Relaxed surfaces of Zr2InN (P63/mmc)

Miller indices refer to the conventional cell with roughly a = 3.3 Å, c = 14.9 Å. A slab's termination, or an adsorbate's site, needn't be the most stable one. Unless it was free, the lattice is the bulk crystal's, which may come from another functional.

A (0001) slab with H added as an adsorbate (HIn6N6Zr12), relaxed in r2SCAN with the first 15 atoms held:
25
Lattice="0 5.6979 0 -4.9345 2.8489 0 0 0 27.4383" pbc="T T F"
In -3.29 1.899 6.211
In 0 1.899 6.211
In -1.645 4.748 6.211
Zr -1.645 0.95 8.715
Zr -3.29 3.799 8.715
Zr 0 3.799 8.715
N 0 0 9.979
N -1.645 2.849 9.979
N -3.29 5.698 9.979
Zr -3.29 1.899 11.231
Zr 0 1.899 11.231
Zr -1.645 4.748 11.231
In -1.645 0.95 13.708
In -3.29 3.799 13.708
In 0 3.799 13.708
Zr -3.288 1.898 16.173
Zr -4.933 4.747 16.2
Zr -1.643 4.747 16.2
N -4.909 2.834 17.42
N -1.667 2.834 17.42
N -3.288 5.724 17.42
Zr -1.641 0.947 18.646
Zr -3.288 3.8 18.646
Zr 0 3.796 18.646
H -3.289 1.899 19.604

A (0001) slab with H added as an adsorbate (HIn6N6Zr12), relaxed in r2SCAN with the first 15 atoms held:
25
Lattice="0 5.6979 0 -4.9345 2.8489 0 0 0 27.4383" pbc="T T F"
In -3.29 1.899 6.211
In 0 1.899 6.211
In -1.645 4.748 6.211
Zr -1.645 0.95 8.715
Zr -3.29 3.799 8.715
Zr 0 3.799 8.715
N 0 0 9.979
N -1.645 2.849 9.979
N -3.29 5.698 9.979
Zr -3.29 1.899 11.231
Zr 0 1.899 11.231
Zr -1.645 4.748 11.231
In -1.645 0.95 13.708
In -3.29 3.799 13.708
In 0 3.799 13.708
Zr -0.004 1.912 16.188
Zr -1.662 4.738 16.188
Zr -3.281 7.587 16.188
N -0.004 5.695 17.343
N -1.649 2.847 17.435
N -3.294 5.695 17.435
Zr -3.334 3.773 18.664
Zr -0.004 3.842 18.664
Zr -1.609 6.622 18.664
H -0.004 5.695 19.813
